Relaxed structures from a DFT study of Cr on Cu's site at the coherent twin boundary on (111) in Cu (Fm-3m)

They can include metastable forms and reference structures, such as a clean host or a free molecule. Learned potentials proposed many of the starting structures, and made any amorphous part.

A guest at one site (CrCu191, net moment 3.9 μB), relaxed in r2SCAN:
192
Lattice="7.5852 -4.3793 0 0 8.7586 0 0 0 33.0426" pbc="T T T"
Cu 5.057 -2.92 2.059
Cu 7.553 -2.92 2.059
Cu 3.809 -0.758 2.059
Cu 6.321 -0.73 2.059
Cr 2.528 1.46 2.058
Cu 5.089 1.46 2.059
Cu 6.321 3.649 2.059
Cu 1.248 3.677 2.059
Cu 3.809 3.677 2.059
Cu 0 5.839 2.059
Cu 2.528 5.839 2.059
Cu 1.248 8.001 2.059
Cu 5.066 -1.464 4.131
Cu 2.528 -1.449 4.125
Cu 6.329 0.724 4.131
Cu 0.009 2.914 4.125
Cu 5.048 2.914 4.125
Cu 7.576 2.916 4.131
Cu 1.266 5.119 4.131
Cu 3.791 5.119 4.131
Cu 6.313 5.103 4.131
Cu 1.246 0.719 4.159
Cu 3.811 0.719 4.159
Cu 2.528 2.94 4.159
Cu 3.793 -2.185 6.194
Cu 6.325 -2.193 6.194
Cu 2.528 0 6.205
Cu 5.067 -0.006 6.207
Cu 1.264 2.19 6.205
Cu 3.793 2.19 6.205
Cu 6.317 2.187 6.194
Cu 0.004 4.377 6.194
Cu 2.528 4.391 6.207
Cu 5.052 4.377 6.194
Cu 7.575 4.374 6.207
Cu 1.264 6.574 6.194
Cu 5.057 -2.92 8.262
Cu 1.263 -0.73 8.266
Cu 3.794 -0.73 8.266
Cu 6.325 -0.732 8.268
Cu 0 1.459 8.266
Cu 2.528 1.46 8.27
Cu 5.057 1.459 8.266
Cu 6.317 3.647 8.268
Cu 1.265 3.65 8.266
Cu 3.792 3.65 8.266
Cu 0 5.839 8.262
Cu 2.528 5.844 8.268
Cu 3.793 -2.189 10.333
Cu 6.321 -2.191 10.333
Cu 0 0 10.332
Cu 2.528 -0.001 10.333
Cu 5.057 0 10.332
Cu 1.263 2.19 10.333
Cu 3.793 2.19 10.333
Cu 6.321 2.189 10.333
Cu 0.001 4.38 10.333
Cu 2.528 4.38 10.332
Cu 5.056 4.38 10.333
Cu 1.263 6.569 10.333
Cu 6.321 -3.65 12.394
Cu 2.528 -1.46 12.395
Cu 5.057 -1.459 12.394
Cu 1.264 0.73 12.394
Cu 3.793 0.73 12.394
Cu 6.321 0.729 12.394
Cu 0 2.92 12.395
Cu 2.528 2.92 12.394
Cu 5.057 2.92 12.395
Cu 1.265 5.109 12.394
Cu 3.792 5.109 12.394
Cu 0 7.299 12.394
Cu 5.057 -2.92 14.455
Cu 1.264 -0.73 14.456
Cu 3.793 -0.73 14.456
Cu 6.321 -0.73 14.457
Cu 0 1.46 14.456
Cu 2.528 1.46 14.456
Cu 5.057 1.46 14.456
Cu 1.264 3.649 14.456
Cu 3.793 3.649 14.456
Cu 6.321 3.649 14.457
Cu 0 5.839 14.455
Cu 2.528 5.839 14.457
Cu 3.793 -2.19 16.518
Cu 6.321 -2.19 16.518
Cu 0 0 16.518
Cu 2.528 0 16.518
Cu 5.057 0 16.518
Cu 1.264 2.19 16.518
Cu 3.793 2.19 16.518
Cu 6.321 2.189 16.518
Cu 0 4.38 16.518
Cu 2.528 4.379 16.518
Cu 5.057 4.38 16.518
Cu 1.264 6.569 16.518
Cu 6.321 -3.65 18.58
Cu 2.528 -1.46 18.58
Cu 5.057 -1.46 18.58
Cu 1.264 0.73 18.58
Cu 3.793 0.73 18.58
Cu 6.321 0.73 18.58
Cu 0 2.92 18.58
Cu 2.528 2.92 18.58
Cu 5.057 2.92 18.58
Cu 1.264 5.109 18.58
Cu 3.792 5.109 18.58
Cu 0 7.299 18.58
Cu 5.057 -2.92 20.641
Cu 1.264 -0.73 20.642
Cu 3.793 -0.73 20.642
Cu 6.321 -0.73 20.643
Cu 0 1.46 20.642
Cu 2.528 1.46 20.641
Cu 5.057 1.46 20.642
Cu 1.264 3.65 20.642
Cu 3.793 3.65 20.642
Cu 6.321 3.649 20.643
Cu 0 5.839 20.641
Cu 2.528 5.839 20.643
Cu 3.793 -2.19 22.703
Cu 6.321 -2.19 22.703
Cu 0 0 22.703
Cu 2.528 0 22.702
Cu 5.057 0 22.703
Cu 1.264 2.19 22.702
Cu 3.793 2.19 22.702
Cu 6.321 2.189 22.703
Cu 0 4.38 22.703
Cu 2.528 4.379 22.703
Cu 5.056 4.38 22.703
Cu 1.264 6.569 22.703
Cu 6.321 -3.65 24.77
Cu 2.528 -1.46 24.769
Cu 5.057 -1.46 24.77
Cu 1.265 0.73 24.768
Cu 3.792 0.73 24.768
Cu 6.321 0.73 24.77
Cu 0 2.92 24.769
Cu 2.528 2.919 24.768
Cu 5.057 2.92 24.769
Cu 1.264 5.109 24.77
Cu 3.792 5.109 24.77
Cu 0 7.299 24.77
Cu 3.793 -2.19 26.838
Cu 6.321 -2.19 26.838
Cu 0.001 0.001 26.835
Cu 2.528 -0.001 26.835
Cu 5.055 0.001 26.835
Cu 1.264 2.19 26.835
Cu 3.793 2.19 26.835
Cu 6.321 2.19 26.838
Cu 0 4.38 26.838
Cu 2.528 4.378 26.835
Cu 5.057 4.38 26.838
Cu 1.264 6.569 26.838
Cu 5.057 -2.92 28.902
Cu 1.265 -0.731 28.897
Cu 3.792 -0.731 28.897
Cu 6.317 -0.727 28.896
Cu 0 1.461 28.897
Cu 2.528 1.46 28.893
Cu 5.057 1.461 28.897
Cu 1.263 3.649 28.897
Cu 3.794 3.649 28.897
Cu 6.325 3.652 28.896
Cu 0 5.839 28.902
Cu 2.528 5.834 28.896
Cu 6.325 -3.646 30.966
Cu 5.052 -1.458 30.966
Cu 7.575 -1.454 30.952
Cu 1.264 0.73 30.954
Cu 3.793 0.73 30.954
Cu 6.317 0.733 30.966
Cu 2.528 2.92 30.954
Cu 5.067 2.925 30.952
Cu 1.264 5.104 30.966
Cu 3.793 5.104 30.966
Cu 0.005 7.301 30.966
Cu 2.528 7.287 30.952
Cu 6.313 -2.183 33.029
Cu 0.009 0.005 33.035
Cu 2.528 -0.021 33
Cu 5.048 0.005 33.035
Cu 7.576 0.004 33.029
Cu 1.246 2.2 33
Cu 3.811 2.2 33
Cu 6.329 2.196 33.029
Cu 2.528 4.369 33.035
Cu 5.066 4.383 33.029
Cu 1.266 6.559 33.029
Cu 3.791 6.559 33.029

A guest at one site (CrCu191, net moment 4 μB), relaxed in r2SCAN:
192
Lattice="7.5852 -4.3793 0 0 8.7586 0 0 0 33.0426" pbc="T T T"
Cu 1.265 -0.731 2.047
Cu 3.792 -0.731 2.047
Cu 6.317 -0.727 2.047
Cu -0.001 1.461 2.047
Cu 2.528 1.46 2.041
Cu 5.057 1.461 2.047
Cu 1.263 3.649 2.047
Cu 3.794 3.649 2.047
Cu 6.325 3.652 2.047
Cu 2.528 5.834 2.047
Cu 5.057 -2.92 2.053
Cu 0 5.839 2.053
Cu 6.326 -3.646 4.116
Cu 5.052 -1.457 4.116
Cu 7.575 -1.454 4.102
Cu 1.264 0.73 4.102
Cu 3.793 0.73 4.102
Cu 6.316 0.733 4.116
Cu 2.528 2.92 4.102
Cu 5.066 2.925 4.102
Cu 1.264 5.103 4.116
Cu 3.793 5.103 4.116
Cu 0.005 7.301 4.116
Cu 2.528 7.288 4.102
Cu 2.528 -0.02 6.148
Cu 1.246 2.2 6.148
Cu 3.81 2.2 6.148
Cu 6.312 -2.181 6.177
Cu 0.014 0.008 6.188
Cu 5.043 0.008 6.188
Cu 7.573 0.004 6.177
Cu 6.33 2.198 6.177
Cu 2.528 4.364 6.188
Cu 5.069 4.383 6.177
Cu 1.267 6.557 6.177
Cu 3.79 6.557 6.177
Cu 5.057 -2.92 8.255
Cu 7.551 -2.908 8.255
Cu 3.799 -0.765 8.255
Cu 6.311 -0.724 8.255
Cr 2.528 1.46 8.255
Cu 5.091 1.472 8.255
Cu 1.237 3.673 8.255
Cu 3.82 3.673 8.255
Cu 6.331 3.655 8.255
Cu 0 5.839 8.255
Cu 2.528 5.828 8.255
Cu 1.258 7.993 8.255
Cu 6.312 -2.181 10.333
Cu 0.014 0.008 10.322
Cu 5.043 0.008 10.322
Cu 7.573 0.004 10.333
Cu 6.33 2.198 10.333
Cu 2.528 4.364 10.322
Cu 5.069 4.383 10.333
Cu 1.267 6.557 10.333
Cu 3.79 6.557 10.333
Cu 2.528 -0.02 10.362
Cu 1.246 2.2 10.362
Cu 3.81 2.2 10.362
Cu 6.326 -3.646 12.394
Cu 5.052 -1.457 12.394
Cu 7.575 -1.454 12.408
Cu 1.264 0.73 12.408
Cu 3.793 0.73 12.408
Cu 6.316 0.733 12.394
Cu 2.528 2.92 12.408
Cu 5.066 2.925 12.408
Cu 1.264 5.103 12.394
Cu 3.793 5.103 12.394
Cu 0.005 7.301 12.394
Cu 2.528 7.288 12.408
Cu 5.057 -2.92 14.457
Cu 1.265 -0.731 14.463
Cu 3.792 -0.731 14.463
Cu 6.317 -0.727 14.463
Cu -0.001 1.461 14.463
Cu 2.528 1.46 14.469
Cu 5.057 1.461 14.463
Cu 1.263 3.649 14.463
Cu 3.794 3.649 14.463
Cu 6.325 3.652 14.463
Cu 0 5.839 14.457
Cu 2.528 5.834 14.463
Cu 3.793 -2.19 16.523
Cu 6.32 -2.189 16.523
Cu 0.001 0.001 16.526
Cu 2.528 -0.001 16.527
Cu 5.055 0.001 16.526
Cu 1.263 2.19 16.527
Cu 3.793 2.19 16.527
Cu 6.322 2.19 16.523
Cu 0 4.38 16.523
Cu 2.528 4.378 16.526
Cu 5.057 4.38 16.523
Cu 1.264 6.568 16.523
Cu 6.321 -3.65 18.586
Cu 2.528 -1.46 18.587
Cu 5.057 -1.46 18.586
Cu 1.264 0.73 18.588
Cu 3.792 0.73 18.588
Cu 6.321 0.73 18.586
Cu -0.001 2.92 18.587
Cu 2.528 2.919 18.588
Cu 5.057 2.92 18.587
Cu 1.264 5.109 18.586
Cu 3.792 5.109 18.586
Cu 0 7.299 18.586
Cu 5.057 -2.92 20.648
Cu 1.264 -0.73 20.648
Cu 3.793 -0.73 20.648
Cu 6.321 -0.73 20.649
Cu 0 1.46 20.648
Cu 2.528 1.46 20.65
Cu 5.057 1.46 20.648
Cu 1.264 3.65 20.648
Cu 3.793 3.65 20.648
Cu 6.321 3.65 20.649
Cu 0 5.839 20.648
Cu 2.528 5.839 20.649
Cu 3.793 -2.19 22.709
Cu 6.321 -2.19 22.709
Cu 0 0 22.71
Cu 2.528 0 22.71
Cu 5.057 0 22.71
Cu 1.264 2.19 22.71
Cu 3.793 2.19 22.71
Cu 6.321 2.189 22.709
Cu 0 4.38 22.709
Cu 2.528 4.379 22.71
Cu 5.057 4.38 22.709
Cu 1.264 6.569 22.709
Cu 6.321 -3.65 24.776
Cu 2.528 -1.46 24.776
Cu 5.057 -1.46 24.776
Cu 1.264 0.73 24.776
Cu 3.792 0.73 24.776
Cu 6.321 0.73 24.776
Cu 0 2.92 24.776
Cu 2.528 2.919 24.776
Cu 5.057 2.92 24.776
Cu 1.264 5.109 24.776
Cu 3.793 5.109 24.776
Cu 0 7.299 24.776
Cu 3.793 -2.19 26.843
Cu 6.321 -2.19 26.843
Cu 0 0 26.843
Cu 2.528 0 26.843
Cu 5.057 0 26.843
Cu 1.264 2.19 26.843
Cu 3.793 2.19 26.843
Cu 6.321 2.189 26.843
Cu 0 4.38 26.843
Cu 2.528 4.379 26.843
Cu 5.057 4.38 26.843
Cu 1.264 6.569 26.843
Cu 5.057 -2.92 28.905
Cu 1.264 -0.73 28.904
Cu 3.793 -0.73 28.904
Cu 6.321 -0.73 28.904
Cu 0 1.46 28.904
Cu 2.528 1.46 28.903
Cu 5.057 1.46 28.904
Cu 1.264 3.65 28.904
Cu 3.793 3.65 28.904
Cu 6.321 3.65 28.904
Cu 0 5.839 28.905
Cu 2.528 5.839 28.904
Cu 6.321 -3.65 30.967
Cu 2.528 -1.46 30.966
Cu 5.057 -1.46 30.967
Cu 1.264 0.73 30.965
Cu 3.792 0.73 30.965
Cu 6.321 0.73 30.967
Cu -0.001 2.92 30.966
Cu 2.528 2.919 30.965
Cu 5.057 2.92 30.966
Cu 1.264 5.109 30.967
Cu 3.792 5.109 30.967
Cu 0 7.299 30.967
Cu 3.793 -2.19 33.029
Cu 6.32 -2.189 33.029
Cu 0.001 0.001 33.027
Cu 2.528 -0.001 33.026
Cu 5.055 0.001 33.027
Cu 1.263 2.19 33.026
Cu 3.793 2.19 33.026
Cu 6.322 2.19 33.029
Cu 0 4.38 33.029
Cu 2.528 4.378 33.027
Cu 5.057 4.38 33.029
Cu 1.264 6.568 33.029

A guest at one site (CrCu191, net moment 4 μB), relaxed in r2SCAN:
192
Lattice="7.5852 -4.3793 0 0 8.7586 0 0 0 33.0426" pbc="T T T"
Cu 5.047 -2.914 2.038
Cu 1.264 -0.73 2.04
Cu 0 1.46 2.04
Cu 2.538 1.465 2.038
Cu 6.321 3.649 2.04
Cu 0 5.828 2.038
Cu 3.789 -0.727 2.052
Cu 6.32 -0.735 2.052
Cu 5.061 1.462 2.052
Cu 1.265 3.645 2.052
Cu 3.797 3.652 2.052
Cu 2.524 5.841 2.052
Cu 6.303 -3.639 4.086
Cu 2.519 -1.454 4.121
Cu 5.047 -1.456 4.114
Cu 1.282 0.74 4.086
Cu 3.801 0.736 4.114
Cu 6.322 0.72 4.114
Cu 0 2.909 4.121
Cu 2.538 2.923 4.114
Cu 5.066 2.925 4.121
Cu 1.263 5.099 4.114
Cu 3.785 5.116 4.114
Cu 0 7.278 4.086
Cu 3.792 -2.189 6.187
Cu 6.304 -2.162 6.186
Cr 0 0 6.188
Cu 2.561 0.001 6.186
Cu 5.057 0 6.186
Cu 1.281 2.217 6.186
Cu 3.793 2.19 6.187
Cu 6.306 2.161 6.186
Cu 0 4.378 6.187
Cu 2.528 4.379 6.186
Cu 5.025 4.38 6.186
Cu 1.28 6.541 6.186
Cu 5.065 -2.924 8.259
Cu 1.283 -0.741 8.29
Cu 3.8 -0.734 8.264
Cu 6.321 -0.721 8.264
Cu 0 1.482 8.29
Cu 2.52 1.455 8.259
Cu 5.049 1.455 8.264
Cu 3.785 3.645 8.264
Cu 6.302 3.638 8.29
Cu 1.264 3.658 8.264
Cu 0 5.849 8.259
Cu 2.536 5.835 8.264
Cu 3.792 -2.189 10.331
Cu 6.316 -2.186 10.341
Cu 0 0 10.337
Cu 2.534 0.002 10.341
Cu 5.057 0 10.334
Cu 1.269 2.193 10.341
Cu 3.794 2.19 10.331
Cu 6.32 2.184 10.341
Cu 0 4.378 10.331
Cu 2.528 4.379 10.334
Cu 5.051 4.381 10.341
Cu 1.265 6.563 10.341
Cu 6.321 -3.649 12.398
Cu 2.528 -1.459 12.398
Cu 5.054 -1.459 12.398
Cu 1.264 0.73 12.398
Cu 3.795 0.732 12.398
Cu 6.322 0.727 12.398
Cu 0 2.919 12.398
Cu 2.531 2.92 12.398
Cu 5.057 2.92 12.398
Cu 1.263 5.106 12.398
Cu 3.79 5.111 12.398
Cu 0 7.299 12.398
Cu 5.057 -2.92 14.46
Cu 1.264 -0.73 14.46
Cu 3.792 -0.729 14.46
Cu 6.321 -0.731 14.46
Cu 0 1.46 14.46
Cu 2.528 1.46 14.46
Cu 5.058 1.46 14.46
Cu 1.265 3.648 14.46
Cu 6.321 3.649 14.46
Cu 3.793 3.65 14.46
Cu 0 5.839 14.46
Cu 2.527 5.839 14.46
Cu 3.793 -2.19 16.522
Cu 6.321 -2.19 16.523
Cu 0 0 16.522
Cu 2.528 0 16.523
Cu 5.057 0 16.522
Cu 1.264 2.189 16.523
Cu 3.793 2.19 16.522
Cu 6.321 2.19 16.523
Cu 0 4.379 16.522
Cu 2.528 4.379 16.522
Cu 5.057 4.379 16.523
Cu 1.264 6.569 16.523
Cu 6.321 -3.65 18.585
Cu 2.528 -1.46 18.584
Cu 5.057 -1.46 18.584
Cu 1.264 0.73 18.585
Cu 3.793 0.73 18.584
Cu 6.321 0.73 18.584
Cu 0 2.92 18.584
Cu 2.528 2.92 18.584
Cu 5.057 2.92 18.584
Cu 1.264 5.109 18.584
Cu 3.792 5.109 18.584
Cu 0 7.299 18.585
Cu 5.057 -2.92 20.646
Cu 1.264 -0.73 20.646
Cu 3.793 -0.73 20.646
Cu 6.321 -0.73 20.646
Cu 0 1.46 20.646
Cu 2.528 1.46 20.646
Cu 5.057 1.46 20.646
Cu 1.264 3.649 20.646
Cu 3.792 3.65 20.646
Cu 6.321 3.649 20.646
Cu 0 5.839 20.646
Cu 2.528 5.839 20.646
Cu 3.793 -2.19 22.707
Cu 6.321 -2.19 22.707
Cu 0 0 22.707
Cu 2.529 0 22.707
Cu 5.057 0 22.708
Cu 1.264 2.19 22.707
Cu 3.793 2.19 22.707
Cu 6.321 2.189 22.707
Cu 0 4.379 22.707
Cu 2.528 4.379 22.708
Cu 5.057 4.379 22.707
Cu 1.264 6.569 22.707
Cu 6.321 -3.649 24.774
Cu 2.528 -1.46 24.774
Cu 5.057 -1.459 24.774
Cu 1.264 0.73 24.774
Cu 3.793 0.73 24.774
Cu 6.321 0.73 24.774
Cu 0 2.919 24.774
Cu 2.528 2.92 24.774
Cu 5.057 2.92 24.774
Cu 1.264 5.109 24.774
Cu 3.792 5.109 24.774
Cu 0 7.299 24.774
Cu 3.792 -2.189 26.841
Cu 6.321 -2.189 26.841
Cu 0 0 26.839
Cu 2.529 0 26.841
Cu 5.057 0 26.842
Cu 1.264 2.19 26.841
Cu 3.793 2.19 26.841
Cu 6.321 2.19 26.841
Cu 0 4.379 26.841
Cu 2.528 4.379 26.842
Cu 5.057 4.379 26.841
Cu 1.264 6.569 26.841
Cu 5.056 -2.919 28.902
Cu 1.264 -0.73 28.901
Cu 3.793 -0.73 28.903
Cu 6.321 -0.73 28.903
Cu 0 1.459 28.901
Cu 2.529 1.46 28.902
Cu 5.057 1.46 28.903
Cu 1.264 3.649 28.903
Cu 3.793 3.649 28.903
Cu 6.321 3.65 28.901
Cu 0 5.839 28.902
Cu 2.528 5.839 28.903
Cu 6.32 -3.649 30.963
Cu 2.527 -1.459 30.963
Cu 5.056 -1.46 30.965
Cu 1.265 0.73 30.963
Cu 3.793 0.73 30.965
Cu 6.321 0.729 30.965
Cu 0 2.918 30.963
Cu 2.529 2.92 30.965
Cu 5.058 2.92 30.963
Cu 1.264 5.109 30.965
Cu 3.792 5.109 30.965
Cu 0 7.298 30.963
Cu 3.788 -2.187 33.025
Cu 6.32 -2.19 33.026
Cu 0 0 33.021
Cu 2.529 0.001 33.026
Cu 5.057 0 33.031
Cu 1.265 2.189 33.026
Cu 3.797 2.192 33.025
Cu 6.322 2.189 33.026
Cu 0 4.374 33.025
Cu 2.528 4.379 33.031
Cu 5.056 4.38 33.026
Cu 1.263 6.568 33.026

A guest at one site (CrCu191, net moment 3.9 μB), relaxed in r2SCAN:
192
Lattice="7.5852 -4.3793 0 0 8.7586 0 0 0 33.0426" pbc="T T T"
Cu 7.567 -2.909 2.022
Cu 2.547 1.47 2.022
Cu 1.264 8.008 2.022
Cu 5.049 -2.913 2.05
Cu 3.783 -0.725 2.057
Cu 6.312 -0.726 2.05
Cu 5.065 1.466 2.05
Cu 1.264 3.639 2.057
Cu 3.802 3.653 2.05
Cu 6.33 3.655 2.057
Cu 0.001 5.829 2.05
Cu 2.527 5.829 2.05
Cu 5.057 -1.46 4.123
Cu 7.569 -1.432 4.123
Cr 1.264 0.73 4.122
Cu 3.825 0.73 4.123
Cu 6.321 0.73 4.123
Cu 2.544 2.947 4.123
Cu 5.057 2.92 4.123
Cu 7.569 2.892 4.123
Cu 1.264 5.109 4.123
Cu 3.793 5.109 4.123
Cu 6.289 5.109 4.123
Cu 2.544 7.271 4.123
Cu 3.802 -2.194 6.195
Cu 6.33 -2.195 6.188
Cu 2.547 -0.011 6.222
Cu 5.065 -0.006 6.195
Cu 1.264 2.211 6.222
Cu 3.784 2.185 6.188
Cu 6.312 2.186 6.195
Cu 0.001 4.389 6.195
Cu 2.527 4.389 6.195
Cu 5.049 4.373 6.195
Cu 7.567 4.369 6.222
Cu 1.264 6.579 6.188
Cu 1.264 -0.73 8.273
Cu 3.802 -0.735 8.275
Cu 6.325 -0.731 8.263
Cu 0 1.46 8.273
Cu 2.528 1.46 8.273
Cu 5.053 1.457 8.263
Cu 7.584 1.464 8.263
Cu 3.788 3.648 8.263
Cu 6.312 3.644 8.275
Cu 1.264 3.66 8.275
Cu 2.529 5.843 8.263
Cu 5.06 5.836 8.263
Cu 6.32 -2.189 10.334
Cu 2.529 -0.001 10.336
Cu 5.059 0 10.335
Cu 7.584 0.002 10.335
Cu 1.264 2.191 10.336
Cu 3.794 2.19 10.334
Cu 6.32 2.187 10.335
Cu 2.53 4.381 10.335
Cu 5.054 4.38 10.335
Cu 7.584 4.379 10.336
Cu 1.264 6.568 10.334
Cu 3.793 6.567 10.335
Cu 6.321 -3.649 12.396
Cu 2.528 -1.46 12.396
Cu 5.056 -1.46 12.396
Cu 1.264 0.73 12.396
Cu 3.793 0.73 12.396
Cu 6.321 0.73 12.399
Cu 0 2.92 12.396
Cu 2.529 2.92 12.396
Cu 5.057 2.92 12.396
Cu 1.264 5.109 12.396
Cu 3.793 5.109 12.399
Cu 0 7.298 12.396
Cu 5.057 -2.919 14.458
Cu 1.264 -0.73 14.458
Cu 3.792 -0.73 14.458
Cu 6.321 -0.73 14.458
Cu 0 1.46 14.458
Cu 2.528 1.46 14.458
Cu 5.057 1.46 14.458
Cu 1.264 3.649 14.458
Cu 3.793 3.649 14.458
Cu 6.321 3.65 14.458
Cu 0.001 5.839 14.458
Cu 2.528 5.839 14.458
Cu 3.792 -2.19 16.52
Cu 6.321 -2.19 16.521
Cu 0 0 16.52
Cu 2.528 0 16.52
Cu 5.057 0 16.52
Cu 1.264 2.19 16.52
Cu 3.792 2.189 16.521
Cu 6.321 2.19 16.52
Cu 0 4.379 16.52
Cu 2.529 4.379 16.52
Cu 5.057 4.379 16.52
Cu 1.264 6.569 16.521
Cu 6.321 -3.65 18.582
Cu 2.528 -1.46 18.582
Cu 5.057 -1.46 18.581
Cu 1.264 0.73 18.582
Cu 3.793 0.73 18.582
Cu 6.321 0.73 18.582
Cu 0 2.92 18.582
Cu 2.528 2.92 18.582
Cu 5.057 2.919 18.581
Cu 1.264 5.109 18.581
Cu 3.793 5.109 18.582
Cu 0 7.299 18.582
Cu 5.057 -2.919 20.644
Cu 1.264 -0.73 20.644
Cu 3.793 -0.73 20.644
Cu 6.321 -0.73 20.644
Cu 0 1.46 20.644
Cu 2.528 1.46 20.644
Cu 5.057 1.46 20.644
Cu 1.264 3.65 20.644
Cu 3.793 3.649 20.644
Cu 6.321 3.649 20.644
Cu 0 5.839 20.644
Cu 2.528 5.839 20.644
Cu 3.792 -2.19 22.705
Cu 6.321 -2.19 22.706
Cu 0 0 22.705
Cu 2.529 0 22.705
Cu 5.057 0 22.705
Cu 1.264 2.19 22.705
Cu 3.792 2.19 22.706
Cu 6.321 2.189 22.705
Cu 0 4.379 22.705
Cu 2.529 4.379 22.705
Cu 5.057 4.38 22.705
Cu 1.264 6.569 22.706
Cu 6.321 -3.65 24.772
Cu 2.529 -1.46 24.772
Cu 5.057 -1.46 24.771
Cu 1.264 0.73 24.77
Cu 3.793 0.73 24.772
Cu 6.321 0.73 24.773
Cu 0 2.92 24.772
Cu 2.528 2.92 24.772
Cu 5.057 2.92 24.771
Cu 1.264 5.109 24.771
Cu 3.793 5.109 24.773
Cu 0 7.299 24.772
Cu 3.793 -2.19 26.839
Cu 6.321 -2.189 26.838
Cu 0 0 26.837
Cu 2.528 0 26.837
Cu 5.057 0 26.839
Cu 1.264 2.189 26.837
Cu 3.793 2.19 26.838
Cu 6.321 2.19 26.839
Cu 0 4.379 26.839
Cu 2.528 4.379 26.839
Cu 5.057 4.379 26.839
Cu 1.264 6.568 26.838
Cu 5.056 -2.919 28.901
Cu 1.264 -0.73 28.898
Cu 3.791 -0.729 28.899
Cu 6.321 -0.73 28.901
Cu -0.001 1.46 28.898
Cu 2.529 1.46 28.898
Cu 5.057 1.46 28.901
Cu 1.264 3.648 28.899
Cu 3.793 3.65 28.901
Cu 6.322 3.65 28.899
Cu 0 5.839 28.901
Cu 2.528 5.839 28.901
Cu 6.321 -3.648 30.962
Cu 5.052 -1.457 30.961
Cu 7.584 -1.46 30.962
Cu 1.264 0.73 30.957
Cu 3.793 0.731 30.962
Cu 6.321 0.73 30.966
Cu 2.53 2.919 30.962
Cu 5.061 2.922 30.961
Cu 1.264 5.104 30.961
Cu 3.793 5.109 30.966
Cu 0.001 7.298 30.962
Cu 2.528 7.298 30.962
Cu 3.788 -2.188 33.03
Cu 6.311 -2.184 33.016
Cu 0 0 33.018
Cu 2.528 0 33.018
Cu 5.053 0.003 33.03
Cu 1.264 2.19 33.018
Cu 3.802 2.195 33.016
Cu 6.326 2.192 33.03
Cu -0.001 4.374 33.03
Cu 2.529 4.374 33.03
Cu 5.061 4.382 33.03
Cu 1.264 6.558 33.016
